Relaxed surfaces of SrK2Li4Ge24P24 (P4/m)

Miller indices refer to the conventional cell with roughly a = 13.1 Å, c = 7.2 Å. A slab's termination, or an adsorbate's site, needn't be the most stable one. Unless it was free, the lattice is the bulk crystal's, which may come from another functional.

A (100) slab (24 Ge, 2 K, 4 Li, 24 P and 1 Sr atoms), relaxed in r2SCAN+rVV10:
55
Lattice="7.2068 0 0 0 13.0672 0 0 0 28.6272" pbc="T T F"
K 5.461 6.628 8.271
Li 1.626 2.358 8.81
P 1.792 10.284 8.772
P 5.373 10.273 8.753
P 3.548 0.539 9.603
P 0.014 0.478 9.668
Ge 3.567 8.982 9.67
Ge 7.195 9.117 9.746
Ge 5.356 12.162 10.07
Ge 3.566 4.555 10.206
Ge 1.811 12.129 10.156
Ge 0.08 4.375 10.259
Ge 3.598 2.238 11.263
Ge 0.009 2.121 11.359
P 5.451 5.379 11.44
P 1.806 5.447 11.519
Li 0.012 7.173 11.602
Ge 3.585 9.918 12.028
Ge 7.181 10.096 12.108
P 5.333 11.501 12.335
P 1.831 11.467 12.393
P 1.83 1.915 12.793
P 5.382 1.917 12.767
Ge 5.386 4.161 13.441
Ge 1.85 4.164 13.452
P 3.59 8.291 13.785
P 7.191 8.432 13.818
Sr 3.603 0 14.314
P 0.016 4.635 14.809
P 3.617 4.776 14.842
Ge 1.821 8.906 15.186
Ge 5.357 8.903 15.176
P 5.376 11.152 15.834
P 1.825 11.15 15.86
P 5.375 1.6 16.235
P 1.874 1.567 16.292
Ge 0.026 2.971 16.519
Ge 3.622 3.149 16.6
Li 7.195 5.894 17.025
P 5.401 7.62 17.108
P 1.756 7.688 17.187
Ge 7.198 10.947 17.268
Ge 3.609 10.829 17.364
Ge 3.641 8.513 18.421
Ge 7.127 8.692 18.368
Ge 5.395 0.939 18.471
Ge 1.851 0.906 18.558
Ge 0.011 3.95 18.881
Ge 3.639 4.085 18.957
P 3.659 12.528 19.024
P 7.193 12.59 18.96
Li 5.581 10.71 19.817
P 1.834 2.795 19.874
P 5.415 2.783 19.856
K 1.746 6.439 20.356

A (110) slab (48 Ge, 4 K, 8 Li, 48 P and 2 Sr atoms), relaxed in r2SCAN+rVV10 with the first 82 atoms held:
110
Lattice="7.2068 0 0 0 18.4798 0 0 0 38.5881" pbc="T T F"
P 1.865 0.229 12.158
P 5.342 0.229 12.158
Ge 1.855 14.907 12.357
Ge 5.352 14.907 12.357
P 1.807 12.626 12.794
P 5.4 12.626 12.794
Ge 3.603 3.874 14.034
Ge 0 3.647 14.092
Ge 3.603 12.251 14.324
Ge 0 12.456 14.343
P 1.865 15.964 14.445
P 5.342 15.964 14.445
Sr 3.603 0 14.674
K 1.78 9.24 14.674
K 5.427 9.24 14.674
P 1.865 2.516 14.903
P 5.342 2.516 14.903
Ge 0 6.023 15.006
Ge 3.603 6.229 15.024
Ge 3.603 14.606 15.314
Ge 0 14.833 15.257
P 1.807 5.854 16.554
P 5.4 5.854 16.554
Ge 1.855 3.573 16.991
Ge 5.352 3.573 16.991
Li 0 12.455 17.02
P 1.865 18.251 17.19
P 5.342 18.251 17.19
P 0 14.891 17.628
Ge 3.603 9.59 17.685
P 3.603 14.714 17.697
Li 0 6.894 17.889
Ge 0 9.571 17.891
P 1.807 11.12 18.06
P 5.4 11.12 18.06
Ge 1.855 16.162 18.247
Ge 5.352 16.162 18.247
Ge 0 0.582 18.321
P 0 2.954 18.263
P 3.603 3.023 18.44
Ge 3.603 0.64 18.548
Ge 3.603 8.6 20.04
P 3.603 6.217 20.149
P 0 6.286 20.325
Ge 0 8.657 20.267
Ge 1.855 11.557 20.341
Ge 5.352 11.557 20.341
P 1.807 16.6 20.528
P 5.4 16.6 20.528
Li 0 2.346 20.699
Ge 0 18.148 20.698
P 3.603 13.005 20.891
Ge 3.603 18.13 20.903
P 0 12.829 20.96
P 1.865 9.469 21.398
P 5.342 9.469 21.398
Ge 1.855 5.667 21.597
Ge 5.352 5.667 21.597
Li 0 15.265 21.568
P 1.807 3.386 22.034
P 5.4 3.386 22.034
Ge 0 12.887 23.332
Ge 3.603 13.114 23.274
Ge 3.603 3.011 23.564
Ge 0 3.216 23.583
P 1.865 6.724 23.685
P 5.342 6.724 23.685
K 1.78 0 23.914
K 5.427 0 23.914
Sr 3.603 9.24 23.914
P 1.865 11.756 24.143
P 5.342 11.756 24.143
Ge 0 15.263 24.245
Ge 3.603 15.469 24.264
Ge 0 5.593 24.496
Ge 3.603 5.366 24.554
P 1.807 15.094 25.794
P 5.4 15.094 25.794
Ge 1.855 12.813 26.231
Ge 5.352 12.813 26.231
P 1.865 9.011 26.43
P 5.342 9.011 26.43
Ge 3.603 0.421 8.364
Ge 0 0.34 8.522
Li 0 3.553 8.67
P 1.796 1.929 8.838
P 5.41 1.929 8.838
Ge 3.603 17.894 10.769
P 3.603 15.475 10.927
Ge 0 17.93 10.92
Li 0 12.873 11.021
Ge 1.832 2.309 11.118
Ge 5.375 2.309 11.118
P 0 15.497 11.056
P 0 3.636 11.716
P 3.603 3.736 11.667
P 3.603 5.504 26.921
P 0 5.604 26.872
Ge 1.832 6.93 27.47
Ge 5.375 6.93 27.47
P 0 12.223 27.532
Li 0 14.847 27.567
Ge 0 9.79 27.668
P 3.603 12.245 27.661
Ge 3.603 9.826 27.819
P 1.796 7.311 29.75
P 5.41 7.311 29.75
Li 0 5.687 29.919
Ge 0 8.9 30.066
Ge 3.603 8.819 30.224

A (110) slab (72 Ge, 6 K, 12 Li, 72 P and 3 Sr atoms), relaxed in r2SCAN+rVV10 with the first 91 atoms held:
165
Lattice="7.2068 0 0 0 18.4798 0 0 0 47.828" pbc="T T F"
Ge 1.855 3.573 16.991
Ge 5.352 3.573 16.991
Li 0 12.455 17.02
P 1.865 18.251 17.19
P 5.342 18.251 17.19
P 0 14.891 17.628
Ge 3.603 9.59 17.685
P 3.603 14.714 17.697
Li 0 6.894 17.889
Ge 0 9.571 17.891
P 1.807 11.12 18.06
P 5.4 11.12 18.06
Ge 1.855 16.162 18.247
Ge 5.352 16.162 18.247
Ge 0 0.582 18.321
P 0 2.954 18.263
P 3.603 3.023 18.44
Ge 3.603 0.64 18.548
Ge 3.603 8.6 20.04
P 3.603 6.217 20.149
P 0 6.286 20.325
Ge 0 8.657 20.267
Ge 1.855 11.557 20.341
Ge 5.352 11.557 20.341
P 1.807 16.6 20.528
P 5.4 16.6 20.528
Li 0 2.346 20.699
Ge 0 18.148 20.698
P 3.603 13.005 20.891
Ge 3.603 18.13 20.903
P 0 12.829 20.96
P 1.865 9.469 21.398
P 5.342 9.469 21.398
Ge 1.855 5.667 21.597
Ge 5.352 5.667 21.597
Li 0 15.265 21.568
P 1.807 3.386 22.034
P 5.4 3.386 22.034
Ge 0 12.887 23.332
Ge 3.603 13.114 23.274
Ge 3.603 3.011 23.564
Ge 0 3.216 23.583
P 1.865 6.724 23.685
P 5.342 6.724 23.685
K 1.78 0 23.914
K 5.427 0 23.914
Sr 3.603 9.24 23.914
P 1.865 11.756 24.143
P 5.342 11.756 24.143
Ge 0 15.263 24.245
Ge 3.603 15.469 24.264
Ge 0 5.593 24.496
Ge 3.603 5.366 24.554
P 1.807 15.094 25.794
P 5.4 15.094 25.794
Ge 1.855 12.813 26.231
Ge 5.352 12.813 26.231
Li 0 3.215 26.26
P 1.865 9.011 26.43
P 5.342 9.011 26.43
Ge 3.603 0.35 26.925
P 3.603 5.474 26.937
P 0 5.651 26.868
Ge 0 0.331 27.13
Li 0 16.134 27.129
P 1.807 1.88 27.3
P 5.4 1.88 27.3
Ge 1.855 6.923 27.487
Ge 5.352 6.923 27.487
P 0 12.194 27.503
Ge 0 9.822 27.561
P 3.603 12.263 27.679
Ge 3.603 9.88 27.788
Ge 3.603 17.839 29.28
P 3.603 15.457 29.388
Ge 0 17.897 29.507
Ge 1.855 2.317 29.581
Ge 5.352 2.317 29.581
P 0 15.526 29.565
P 1.807 7.36 29.768
P 5.4 7.36 29.768
Ge 0 8.908 29.937
Li 0 11.586 29.939
P 3.603 3.765 30.131
Ge 3.603 8.89 30.143
P 0 3.589 30.2
P 1.865 0.229 30.638
P 5.342 0.229 30.638
Li 0 6.025 30.808
Ge 1.855 14.907 30.837
Ge 5.352 14.907 30.837
Ge 3.603 0.388 8.38
Ge 0 0.33 8.475
Li 0 3.569 8.835
P 1.798 1.898 8.852
P 5.409 1.898 8.852
Ge 0 17.847 10.841
Ge 3.603 17.842 10.776
P 3.603 15.44 10.941
Li 0 12.835 10.959
Ge 1.827 2.219 11.144
Ge 5.38 2.219 11.144
P 0 15.447 11.05
P 0 3.582 11.684
P 3.603 3.648 11.681
P 1.814 0.109 12.147
P 5.393 0.109 12.147
Ge 1.847 14.922 12.379
Ge 5.36 14.922 12.379
P 1.79 12.607 12.744
P 5.417 12.607 12.744
Ge 0 3.753 14.045
Ge 3.603 3.852 14.04
Ge 3.603 12.2 14.252
Ge 0 12.386 14.292
P 1.868 15.921 14.481
P 5.339 15.921 14.481
Sr 3.603 0.021 14.629
P 1.828 2.545 14.89
P 5.379 2.545 14.89
K 1.779 9.188 14.888
K 5.428 9.188 14.888
Ge 0 6.089 14.972
Ge 3.603 6.2 15.035
Ge 3.603 14.551 15.32
Ge 0 14.776 15.263
P 1.801 5.86 16.556
P 5.406 5.86 16.556
P 1.801 12.619 31.272
P 5.406 12.619 31.272
Ge 3.603 3.929 32.508
Ge 0 3.703 32.565
Ge 3.603 12.279 32.793
K 1.779 9.292 32.94
K 5.428 9.292 32.94
Ge 0 12.391 32.856
P 1.828 15.935 32.938
P 5.379 15.935 32.938
Sr 3.603 18.458 33.199
P 1.868 2.559 33.348
P 5.339 2.559 33.348
Ge 0 6.094 33.536
Ge 3.603 6.279 33.576
Ge 3.603 14.628 33.788
Ge 0 14.727 33.783
P 1.79 5.873 35.084
P 5.417 5.873 35.084
Ge 1.847 3.558 35.449
Ge 5.36 3.558 35.449
P 1.814 18.371 35.681
P 5.393 18.371 35.681
P 3.603 14.831 36.147
P 0 14.898 36.144
Ge 1.827 16.261 36.684
Ge 5.38 16.261 36.684
P 0 3.033 36.778
P 3.603 3.04 36.887
Li 0 5.645 36.869
Ge 0 0.633 36.987
Ge 3.603 0.638 37.052
Li 0 14.911 38.993
P 1.798 16.581 38.976
P 5.409 16.581 38.976
Ge 0 18.15 39.353
Ge 3.603 18.092 39.448

A (100) slab (24 Ge, 2 K, 4 Li, 24 P and 1 Sr atoms), relaxed in r2SCAN+rVV10 with the first 27 atoms held:
55
Lattice="7.2068 0 0 0 13.0672 0 0 0 29.8564" pbc="T T F"
P 1.807 5.469 12.118
P 5.4 5.469 12.118
Li 0 7.148 12.327
Ge 3.603 9.875 12.642
Ge 0 10.077 12.761
P 1.865 11.45 12.987
P 5.342 11.45 12.987
P 1.865 1.941 13.311
P 5.342 1.941 13.311
Ge 1.855 4.165 14.04
Ge 5.352 4.165 14.04
P 3.603 8.267 14.403
P 0 8.441 14.479
Sr 3.603 0 14.928
P 0 4.626 15.377
P 3.603 4.8 15.453
Ge 1.855 8.902 15.816
Ge 5.352 8.902 15.816
P 1.865 11.126 16.545
P 5.342 11.126 16.545
P 1.865 1.617 16.869
P 5.342 1.617 16.869
Ge 0 2.991 17.095
Ge 3.603 3.192 17.215
Li 0 5.919 17.53
P 1.807 7.598 17.738
P 5.4 7.598 17.738
Li 0 11.436 8.233
P 1.801 10.269 9.471
P 5.406 10.269 9.471
P 3.603 0.517 10.184
Ge 3.603 8.857 10.232
P 0 0.459 10.278
Ge 0 9.011 10.405
Ge 3.603 4.704 10.742
Ge 0 4.526 10.816
Ge 1.84 12.182 10.784
Ge 5.366 12.182 10.784
Ge 3.603 2.326 11.748
Ge 0 2.233 11.89
Ge 0 10.854 17.948
Ge 3.603 10.792 18.093
Ge 1.844 0.835 19.045
Ge 5.363 0.835 19.045
Ge 3.603 8.472 19.04
Ge 0 8.597 18.991
Ge 0 3.912 19.476
Ge 3.603 3.986 19.64
P 0 12.566 19.599
P 3.603 12.523 19.721
P 1.786 2.694 20.472
P 5.42 2.694 20.472
K 1.775 6.45 20.799
K 5.432 6.45 20.799
Li 0 1.266 21.458

A (111) slab (48 Ge, 4 K, 8 Li, 48 P and 2 Sr atoms), relaxed in r2SCAN+rVV10 with the first 38 atoms held:
110
Lattice="14.9228 0 0 3.4805 14.5112 0 0 0 26.8506" pbc="T T F"
Ge 11.324 0.113 11.403
Ge 14.967 0.457 11.447
Li 5.183 12.866 11.448
P 11.835 4.762 11.609
P 10.643 11.597 11.814
K 3.1 2.445 12.022
Li 13.72 3.146 11.983
P 14.043 7.869 12.095
P 9.242 0.316 12.443
Ge 6.062 4.335 12.436
Ge 9.769 4.752 12.69
P 13.03 0.902 12.768
P 2.463 9.859 12.9
Ge 15.978 11.783 12.967
Ge 13.34 5.874 13.067
P 2.181 6.031 13.157
Ge 7.508 13.59 13.221
P 9.125 6.904 13.349
Ge 15.985 8.054 13.388
Ge 6.899 9.99 13.463
P 13.759 11.141 13.502
Ge 15.377 4.454 13.629
P 5.781 12.013 13.694
Ge 9.545 12.17 13.784
Ge 6.907 6.262 13.884
P 5.499 8.186 13.951
P 6.374 2.632 14.083
Ge 13.116 13.293 14.16
P 10.162 3.217 14.407
Ge 16.823 13.71 14.415
K 1.381 1.089 14.829
P 8.842 10.176 14.755
Li 5.684 0.388 14.868
P 12.241 6.448 15.037
P 11.049 13.283 15.242
Ge 4.437 3.077 15.404
Ge 8.08 3.42 15.448
Li 2.779 5.178 15.403
P 17.168 13.808 7.641
Ge 9.118 0.346 7.803
Ge 11.035 8.016 7.941
Ge 2.878 8.891 7.984
P 6.615 0.852 8.068
P 8.713 11.368 8.172
P 9.904 5.742 8.301
Ge 10.091 13.095 8.267
P 13.341 6.491 8.462
Ge 0.84 0.093 8.79
Ge 12.828 1.072 8.771
K 5.35 3.971 8.954
P 12.282 12.849 9.048
P 15.711 9.242 9.261
P 10.708 1.379 9.459
P 3.916 10.899 9.454
P 14.65 2.097 9.707
Li 10.057 3.694 9.654
Ge 7.964 5.997 9.692
Ge 17.449 12.751 9.73
Ge 11.589 6.195 9.852
Li 6.057 7.93 9.941
Ge 15.015 7.136 10.036
P 3.667 7.501 9.984
Ge 5.881 0.634 10.419
P 10.965 8.339 10.426
Ge 8.676 11.481 10.468
Sr 13.158 10.329 10.565
Ge 2.194 5.708 10.679
Ge 2.616 9.436 10.672
P 15.391 12.452 10.77
P 7.595 13.51 10.856
Ge 11.289 13.66 11.003
P 8.116 4.07 11.175
Ge 8.868 7.791 11.187
P 7.398 9.635 11.211
P 15.486 8.41 15.64
Ge 14.017 10.254 15.663
P 14.769 13.975 15.676
Ge 11.596 4.385 15.848
P 15.29 4.535 15.995
P 7.494 5.592 16.08
Ge 5.346 8.609 16.178
Ge 5.768 12.337 16.172
Sr 9.726 7.715 16.285
Ge 13.523 2.9 16.431
Ge 14.208 6.564 16.383
P 11.919 9.705 16.425
Ge 7.87 10.909 16.815
Li 16.828 10.115 16.91
P 4.295 10.543 16.867
Ge 11.296 11.85 16.999
P 4.755 1.437 17.143
Ge 5.436 5.294 17.121
Ge 14.921 12.047 17.159
Li 12.827 14.351 17.196
P 8.697 2.155 17.391
P 4.046 7.146 17.396
P 7.173 8.803 17.59
P 10.602 5.196 17.802
K 17.535 14.074 17.897
Ge 6.576 2.462 18.08
Ge 3.642 3.441 18.061
P 9.543 11.554 18.389
P 12.981 12.303 18.549
Ge 12.794 4.95 18.583
P 14.172 6.677 18.679
P 12.789 2.682 18.782
Ge 5.084 9.154 18.867
Ge 11.849 10.029 18.91
Ge 10.286 3.188 19.047
P 5.717 4.237 19.21

A (201) slab (72 Ge, 6 K, 12 Li, 72 P and 3 Sr atoms), relaxed in r2SCAN+rVV10 with the first 65 atoms held:
165
Lattice="13.0672 0 0 0 19.4552 0 0 0 30.0219" pbc="T T F"
Ge 9.042 7.66 12.245
P 5.469 10.13 12.211
Ge 2.991 17.473 12.151
P 0.449 7.571 12.344
P 12.542 2.456 12.62
K 6.534 4.971 12.561
Ge 4.157 2.357 12.731
P 7.598 19.244 12.888
Ge 9.875 11.812 13.03
Ge 8.415 2.024 13.097
Ge 12.179 9.255 13.248
Ge 4.165 14.047 13.169
P 2.81 4.237 13.332
Li 2.602 6.703 13.301
P 4.626 16.319 13.424
P 1.617 18.703 13.571
Ge 2.287 11.204 13.701
P 1.941 13.55 13.702
Ge 10.781 1.376 13.812
P 11.126 18.486 13.811
P 11.45 13.332 13.942
P 8.441 15.716 14.089
Li 10.466 5.877 14.212
P 10.257 8.344 14.181
Ge 0.888 3.325 14.266
Ge 8.902 17.988 14.345
Ge 4.652 10.556 14.416
Ge 3.192 0.768 14.483
P 5.469 12.792 14.625
Ge 8.91 10.224 14.783
P 0.525 10.124 14.893
K 6.534 7.609 14.952
P 12.618 5.009 15.169
P 7.598 2.451 15.302
Ge 4.025 4.92 15.268
Ge 10.077 14.562 15.362
Ge 8.574 4.605 15.615
Ge 12.179 11.846 15.596
Li 7.148 14.27 15.684
Ge 4.165 16.796 15.66
P 2.81 6.914 15.759
P 4.8 19.04 15.788
P 1.617 1.824 15.906
Ge 2.167 14.009 15.972
P 11.126 1.606 16.146
P 1.941 16.313 16.207
Sr 0 18.687 16.177
Ge 10.9 3.91 16.381
P 11.45 16.096 16.447
P 10.257 11.006 16.595
P 8.267 18.335 16.566
Ge 8.902 1.124 16.693
Li 5.919 3.649 16.67
Ge 4.494 13.314 16.738
Ge 0.888 6.074 16.757
Ge 2.991 3.357 16.992
Ge 9.042 13 17.086
P 5.469 15.469 17.052
P 0.449 12.91 17.184
K 6.534 10.311 17.401
P 12.542 7.796 17.461
Ge 4.157 7.696 17.571
P 7.598 5.128 17.729
Ge 8.415 7.364 17.937
Ge 9.875 17.152 17.871
Ge 3.573 16.257 7.748
Ge 10.167 6.69 7.828
P 1.605 14.719 7.846
P 12.933 16.067 7.959
Ge 11.536 4.57 8.217
Ge 8.453 15.467 8.468
P 2.647 18.37 8.519
P 4.686 10.828 8.619
P 11.625 12.935 8.552
P 1.83 8.162 8.719
Li 1.588 1.205 8.775
P 8.777 9.959 8.857
Ge 9.662 11.998 8.926
Ge 4.101 8.702 9.016
Ge 10.972 15.131 9.029
P 10.11 3.058 9.099
Ge 2.126 5.877 9.072
P 11.701 7.964 9.137
Li 10.395 0.703 9.504
P 7.89 13.336 9.463
Ge 0.821 17.429 9.548
Ge 9.334 5.145 9.687
P 0.374 4.614 9.846
Ge 2.968 14.998 9.838
P 5.456 7.071 9.867
K 6.592 1.946 9.97
Ge 4.2 5.082 9.963
Li 6.82 10.892 9.997
Ge 4.004 18.998 10.371
P 12.555 19.138 10.356
Ge 10.147 9.084 10.467
P 7.668 16.541 10.461
Ge 12.207 6.421 10.763
Ge 4.093 11.394 10.757
Ge 8.614 18.69 10.768
P 2.809 1.552 10.904
P 4.607 13.693 10.904
Ge 2.036 8.669 11.026
Sr 13.056 13.297 11.2
P 1.46 16.012 11.282
P 1.895 10.962 11.373
P 11.184 15.637 11.416
P 11.419 10.719 11.609
Ge 10.878 17.953 11.557
P 8.157 13.076 11.738
P 10.291 5.624 11.814
Ge 4.439 8.04 11.847
Li 5.933 17.708 11.774
Ge 0.887 0.734 11.936
Ge 8.932 15.248 11.892
Ge 4.174 0.03 18.022
P 2.731 9.551 18.101
Ge 12.184 14.611 18.092
P 4.62 2.303 18.346
P 1.602 4.58 18.401
Li 2.533 12.055 18.497
Ge 2.272 16.599 18.541
P 1.938 18.954 18.519
P 11.112 4.35 18.65
Ge 10.833 6.695 18.648
P 11.499 18.599 18.695
P 8.548 1.635 18.946
Li 11.039 11.294 18.927
P 10.261 13.698 19.033
Ge 0.868 8.633 19.146
Ge 8.89 3.917 19.222
Ge 4.61 15.896 19.235
Ge 3.199 6.061 19.318
P 5.47 18.1 19.468
P 0.555 15.483 19.741
Ge 8.975 15.622 19.696
K 6.479 13.079 19.806
Ge 10.162 0.365 20.068
P 7.672 8.208 20.192
Ge 3.83 9.948 20.18
Ge 8.9 10.216 20.336
P 12.954 10.422 20.266
Li 7.351 0.083 20.373
Ge 12.2 17.194 20.413
Ge 4.078 2.876 20.624
P 1.619 7.099 20.744
Ge 1.802 0.226 20.77
P 4.66 5.083 20.815
Ge 8.963 6.5 20.927
P 3.395 12.091 20.915
Sr 13.005 4.457 20.974
P 11.197 7.037 21.01
Ge 11.021 9.362 21.053
Li 5.487 7.431 21.186
Ge 4.215 19.079 21.234
P 1.972 2.381 21.383
P 8.303 4.419 21.375
P 10.366 16.367 21.52
P 5.57 1.369 21.552
Ge 1.802 10.677 21.838
P 0.026 18.697 21.968
P 11.401 0.665 22.066
Ge 3.036 8.468 22.067
Ge 9.452 18.526 22.084
K 6.757 16.535 22.163

A (001) slab (48 Ge, 4 K, 8 Li, 48 P and 2 Sr atoms), relaxed in r2SCAN+rVV10 with the first 42 atoms held:
110
Lattice="13.0672 0 0 0 13.0672 0 0 0 29.9736" pbc="T T F"
P 4.626 0.449 13.122
Ge 2.991 2.167 13.122
Li 5.919 2.602 13.122
Ge 10.9 2.991 13.122
Ge 8.574 4.025 13.122
Ge 4.025 4.494 13.122
P 12.618 4.626 13.122
Li 10.466 5.919 13.122
Li 2.602 7.148 13.122
P 0.449 8.441 13.122
Ge 9.042 8.574 13.122
Ge 4.494 9.042 13.122
Ge 2.167 10.077 13.122
Li 7.148 10.466 13.122
Ge 10.077 10.9 13.122
P 8.441 12.618 13.122
P 7.598 2.81 14.928
P 2.81 5.469 14.928
K 6.534 6.534 14.902
P 10.257 7.598 14.928
P 5.469 10.257 14.928
Ge 8.902 0.888 14.976
P 11.126 1.617 14.987
P 1.617 1.941 14.987
Ge 0.888 4.165 14.976
Ge 12.179 8.902 14.976
P 11.45 11.126 14.987
P 1.941 11.45 14.987
Ge 4.165 12.179 14.976
Sr 0 0 16.725
P 4.8 0.525 16.725
Ge 3.192 2.287 16.725
Ge 10.781 3.192 16.725
Ge 8.415 4.157 16.725
Ge 4.157 4.652 16.725
P 12.542 4.8 16.725
P 0.525 8.267 16.725
Ge 8.91 8.415 16.725
Ge 4.652 8.91 16.725
Ge 2.287 9.875 16.725
Ge 9.875 10.781 16.725
P 8.267 12.542 16.725
P 1.065 11.077 7.641
P 12.303 9.914 7.963
P 9.318 12.892 9.021
Sr 12.862 0.053 9.437
P 4.713 0.511 9.438
P 12.529 4.603 9.409
P 0.283 8.515 9.361
Ge 2.062 10.079 9.526
Ge 10.368 10.88 9.508
Ge 3.422 2.26 9.844
Ge 10.848 3.218 9.811
Ge 4.228 8.82 9.932
Ge 8.595 4.253 10.043
Ge 8.838 8.953 9.979
Ge 4.41 4.486 10.072
K 6.609 6.753 11.123
Ge 9.087 0.712 11.155
Ge 0.812 4.087 11.212
Ge 4.061 12.268 11.215
P 1.594 1.897 11.262
P 7.672 2.585 11.314
P 2.701 5.461 11.306
P 10.283 7.657 11.277
Ge 12.209 8.939 11.313
P 5.377 10.34 11.263
P 11.226 1.553 11.415
P 1.844 11.575 11.352
P 11.646 11.161 11.454
P 11.156 1.596 18.386
P 1.603 1.894 18.436
P 11.457 11.158 18.432
P 1.928 11.462 18.427
Ge 8.936 0.876 18.512
Ge 0.886 4.129 18.474
P 10.303 7.592 18.525
Ge 12.201 8.935 18.506
P 5.496 10.279 18.519
Ge 4.164 12.176 18.472
P 7.656 2.806 18.571
P 2.812 5.414 18.581
K 6.533 6.43 18.658
Ge 9.129 8.762 20.266
Ge 4.352 9.101 20.268
Ge 2.018 10.141 20.312
Ge 10.124 11.086 20.315
Ge 2.877 1.889 20.387
Ge 8.866 3.914 20.381
Ge 3.922 4.278 20.384
P 12.684 4.511 20.429
P 4.493 0.151 20.523
Li 6.069 2.308 20.519
Ge 11.371 2.526 20.528
Li 2.233 7.037 20.518
Li 10.594 6.072 20.6
P 0.19 8.697 20.59
P 8.662 12.872 20.58
Li 6.914 10.917 20.653
P 12.708 0.821 21.469
Ge 1.396 3.996 21.854
Ge 3.586 11.376 21.892
Ge 11.32 9.561 21.998
Ge 9.381 1.684 22.185
P 7.652 3.215 22.225
P 1.404 1.669 22.274
P 3.046 5.399 22.309
P 9.778 7.869 22.281
P 5.226 9.813 22.288
K 6.352 6.258 22.955

A (001) slab (48 Ge, 4 K, 8 Li, 48 P and 2 Sr atoms), relaxed in r2SCAN+rVV10 with the first 42 atoms held:
110
Lattice="13.0672 0 0 0 13.0672 0 0 0 29.9736" pbc="T T F"
P 4.626 0.449 13.122
Ge 2.991 2.167 13.122
Li 5.919 2.602 13.122
Ge 10.9 2.991 13.122
Ge 8.574 4.025 13.122
Ge 4.025 4.494 13.122
P 12.618 4.626 13.122
Li 10.466 5.919 13.122
Li 2.602 7.148 13.122
P 0.449 8.441 13.122
Ge 9.042 8.574 13.122
Ge 4.494 9.042 13.122
Ge 2.167 10.077 13.122
Li 7.148 10.466 13.122
Ge 10.077 10.9 13.122
P 8.441 12.618 13.122
P 7.598 2.81 14.928
P 2.81 5.469 14.928
K 6.534 6.534 14.902
P 10.257 7.598 14.928
P 5.469 10.257 14.928
Ge 8.902 0.888 14.976
P 11.126 1.617 14.987
P 1.617 1.941 14.987
Ge 0.888 4.165 14.976
Ge 12.179 8.902 14.976
P 11.45 11.126 14.987
P 1.941 11.45 14.987
Ge 4.165 12.179 14.976
Sr 0 0 16.725
P 4.8 0.525 16.725
Ge 3.192 2.287 16.725
Ge 10.781 3.192 16.725
Ge 8.415 4.157 16.725
Ge 4.157 4.652 16.725
P 12.542 4.8 16.725
P 0.525 8.267 16.725
Ge 8.91 8.415 16.725
Ge 4.652 8.91 16.725
Ge 2.287 9.875 16.725
Ge 9.875 10.781 16.725
P 8.267 12.542 16.725
P 1.07 11.076 7.646
P 12.31 9.914 7.965
P 9.312 12.888 9.023
Sr 12.862 0.058 9.439
P 4.706 0.516 9.437
P 12.55 4.587 9.392
P 0.284 8.511 9.363
Ge 2.066 10.07 9.529
Ge 10.359 10.877 9.511
Ge 3.405 2.258 9.839
Ge 10.855 3.219 9.808
Ge 4.236 8.816 9.943
Ge 8.61 4.253 10.024
Ge 4.385 4.488 10.023
Ge 8.833 8.945 9.978
K 6.607 6.726 11.121
Ge 9.086 0.716 11.156
Ge 0.811 4.086 11.212
Ge 4.059 12.271 11.214
P 1.588 1.894 11.268
P 7.676 2.595 11.309
P 2.703 5.454 11.305
P 10.283 7.655 11.278
Ge 12.208 8.939 11.314
P 5.379 10.345 11.265
P 1.843 11.571 11.35
P 11.227 1.553 11.415
P 11.644 11.161 11.451
P 11.155 1.596 18.385
P 1.604 1.892 18.439
P 11.456 11.157 18.433
P 1.929 11.462 18.427
Ge 8.936 0.874 18.512
Ge 0.884 4.127 18.474
P 10.301 7.592 18.526
Ge 12.201 8.935 18.506
P 5.499 10.28 18.518
Ge 4.165 12.175 18.471
P 7.656 2.806 18.574
P 2.81 5.412 18.581
K 6.532 6.433 18.653
Ge 9.129 8.76 20.268
Ge 4.355 9.103 20.268
Ge 2.02 10.139 20.312
Ge 10.126 11.085 20.318
Ge 2.891 1.892 20.383
Ge 8.868 3.91 20.383
Ge 3.923 4.289 20.385
P 12.685 4.514 20.43
P 4.499 0.149 20.522
Li 6.086 2.296 20.53
Ge 11.376 2.526 20.527
Li 2.232 7.039 20.517
Li 10.593 6.072 20.597
P 0.19 8.696 20.589
Li 6.924 10.907 20.648
P 8.663 12.869 20.58
P 12.759 0.815 21.396
Ge 1.399 4.006 21.851
Ge 3.59 11.376 21.896
Ge 11.322 9.556 22.002
Ge 9.391 1.679 22.187
P 7.667 3.215 22.234
P 1.42 1.675 22.265
P 3.049 5.407 22.313
P 9.78 7.863 22.281
P 5.232 9.812 22.287
K 6.394 6.276 22.954
